Relaxed surfaces of Ti4W10Bi2RbK (P4/nmm)

Miller indices refer to the conventional cell with roughly a = 4.5 Å, c = 37.8 Å. A slab's termination, or an adsorbate's site, needn't be the most stable one. Unless it was free, the lattice is the bulk crystal's, which may come from another functional.

A (111) slab (16 Bi, 8 K, 8 Rb, 32 Ti and 80 W atoms, net moment 20.1 μB), relaxed in r2SCAN+rVV10 with the first 53 atoms held:
144
Lattice="6.3306 0 0 3.1653 37.9236 0 0 0 28.2553" pbc="T T F"
W 3.165 4.32 11.894
W 6.331 4.312 11.894
W 3.165 7.446 12.156
W 6.331 7.445 12.156
Ti 4.748 28.006 12.29
Ti 7.913 28.006 12.29
Bi 3.165 10.851 12.441
W 4.748 31.102 12.549
W 7.913 31.102 12.549
Rb 6.331 12.519 12.581
K 3.165 15.2 12.806
W 4.748 34.258 12.814
W 7.913 34.258 12.814
Bi 6.331 16.557 12.919
Ti 4.748 37.395 13.076
Ti 7.913 37.395 13.076
Bi 3.165 20.31 13.234
W 1.583 2.609 13.339
W 4.748 2.609 13.339
K 6.331 21.667 13.347
W 1.583 5.765 13.604
W 4.748 5.765 13.604
Rb 3.165 24.348 13.572
Bi 6.331 26.015 13.711
Ti 1.583 8.861 13.863
Ti 4.748 8.861 13.863
W 3.165 29.422 13.997
W 6.331 29.421 13.997
W 6.331 32.547 14.259
W 3.165 32.555 14.259
W 3.165 35.665 14.52
W 6.331 35.66 14.519
Ti 1.583 18.301 14.654
Ti 4.748 18.301 14.654
W 3.165 0.938 14.787
W 6.331 0.942 14.788
W 3.165 4.048 15.048
W 6.331 4.055 15.049
W 3.165 7.18 15.31
W 6.331 7.182 15.31
Ti 4.748 27.742 15.444
Ti 7.913 27.742 15.444
Bi 6.331 10.587 15.596
Rb 3.165 12.255 15.735
W 4.748 30.838 15.704
W 7.913 30.838 15.704
K 6.331 14.936 15.96
W 4.748 33.994 15.968
W 7.913 33.994 15.968
Bi 3.165 16.293 16.074
Ti 4.748 37.131 16.231
Ti 7.913 37.131 16.231
Bi 6.331 20.045 16.388
W 3.165 33.263 8.076
W 6.331 33.268 8.079
Rb 3.165 11.874 8.183
W 3.165 35.885 8.235
W 6.331 35.887 8.235
Bi 6.331 10.218 8.447
W 6.331 1.881 8.522
W 3.165 1.748 8.555
W 6.331 4.568 8.744
Ti 4.942 18.856 8.744
Ti 7.719 18.856 8.744
W 3.165 4.297 8.755
W 6.331 7.309 9.03
Ti 4.793 28.743 8.967
Ti 7.868 28.743 8.967
W 3.165 7.681 9.231
W 4.744 31.485 9.388
W 7.918 31.485 9.388
K 6.331 15.47 9.453
Bi 3.165 16.843 9.755
Rb 6.331 25.069 9.803
W 4.748 34.548 9.759
W 7.913 34.548 9.759
Ti 4.73 37.686 9.798
Ti 7.932 37.686 9.798
K 3.165 22.079 9.883
Bi 6.331 20.953 10.055
W 1.575 2.879 10.249
W 4.756 2.879 10.249
Bi 3.165 26.669 10.23
W 1.616 5.988 10.451
W 4.714 5.988 10.451
Ti 1.57 9.089 10.591
Ti 4.761 9.089 10.591
W 3.165 29.757 10.807
W 6.331 29.758 10.815
W 3.165 32.819 11.13
W 6.331 32.819 11.126
W 3.165 35.983 11.369
W 6.331 35.974 11.374
Ti 4.896 18.642 11.456
Ti 7.765 18.642 11.456
W 3.165 1.176 11.603
W 6.331 1.188 11.606
W 1.577 2.313 16.457
W 4.753 2.313 16.457
W 1.594 5.476 16.715
W 4.737 5.476 16.715
K 3.165 21.425 16.695
Bi 3.165 25.928 17.049
Ti 1.545 8.557 17.103
Ti 4.786 8.557 17.103
W 3.165 29.173 17.145
W 6.331 29.197 17.168
Rb 6.331 24.241 17.419
W 3.165 32.323 17.412
W 6.331 32.308 17.374
Ti 1.564 18.014 17.714
Ti 4.766 18.014 17.714
W 3.165 35.404 17.744
W 6.331 35.446 17.678
W 6.331 0.647 17.94
W 3.165 0.665 17.996
W 3.165 3.714 18.134
W 6.331 3.767 18.144
W 3.165 6.827 18.45
W 6.331 6.767 18.491
Ti 4.752 27.639 18.792
Ti 7.91 27.639 18.792
W 4.73 30.673 18.856
W 7.931 30.673 18.856
W 4.936 33.735 18.964
W 7.725 33.735 18.964
Bi 3.165 9.844 19.161
Bi 6.331 16.188 19.198
Ti 4.743 36.913 19.337
Ti 7.918 36.913 19.337
Rb 6.331 11.695 19.356
W 1.367 2.144 19.52
W 4.964 2.144 19.52
Bi 3.165 19.438 19.543
W 1.799 5.062 19.814
W 4.531 5.062 19.814
W 6.331 29.14 20.138
W 3.165 29.177 20.14
Ti 1.527 7.727 20.348
Ti 4.803 7.727 20.348
K 3.165 15.888 20.417
K 6.331 19.545 20.791
Bi 6.331 26.295 20.822
Rb 3.165 24.686 21.139
